Relaxed structures: P-3m1 Ge2Sb2Te5(0001) on R-3m KPrS2(0001)

2 cells of Ge2Sb2Te5(0001) on 2 of KPrS2(0001), with [11-20] along [1-210]; the film is strained by −0.9% and −0.9% in the plane and +1.0% along its normal. The learned potential PET-MAD placed the film on the substrate, for up to three pairs of terminations. DFT then relaxed up to 6 Å on each side of the interface, with the rest of the substrate held and the rest of the film rigid, and the same atoms of each slab alone.

The strained slab of P-3m1 Ge2Sb2Te5(0001) alone (8 Ge, 8 Sb and 20 Te atoms), relaxed in r2SCAN+rVV10:
36
Lattice="4.2073 0 0 0 7.2872 0 0 0 46.08" pbc="T T F"
Te 0.009 2.405 7.127
Te 2.113 6.048 7.127
Sb 2.111 3.623 8.847
Sb 0.008 7.266 8.847
Te 2.111 1.192 10.878
Te 0.007 4.835 10.878
Ge 0.008 2.404 12.553
Ge 2.111 6.048 12.553
Te 2.111 3.618 14.289
Te 0.008 7.262 14.289
Ge 2.111 1.189 16.025
Ge 0.008 4.833 16.025
Te 0.008 2.404 17.701
Te 2.111 6.048 17.701
Sb 2.111 3.618 19.751
Sb 0.008 7.262 19.751
Te 2.111 1.189 21.47
Te 0.008 4.833 21.47
Te 0.008 2.404 24.612
Te 2.111 6.048 24.612
Sb 2.111 3.618 26.332
Sb 0.008 7.262 26.332
Te 2.111 1.189 28.382
Te 0.008 4.833 28.382
Ge 0.008 2.404 30.058
Ge 2.111 6.048 30.058
Te 2.111 3.618 31.794
Te 0.008 7.262 31.794
Ge 2.111 1.189 33.53
Ge 0.008 4.833 33.53
Te 0.009 2.402 35.202
Te 2.113 6.045 35.202
Sb 2.113 3.614 37.233
Sb 0.01 7.258 37.233
Te 2.114 1.188 38.953
Te 0.011 4.832 38.953
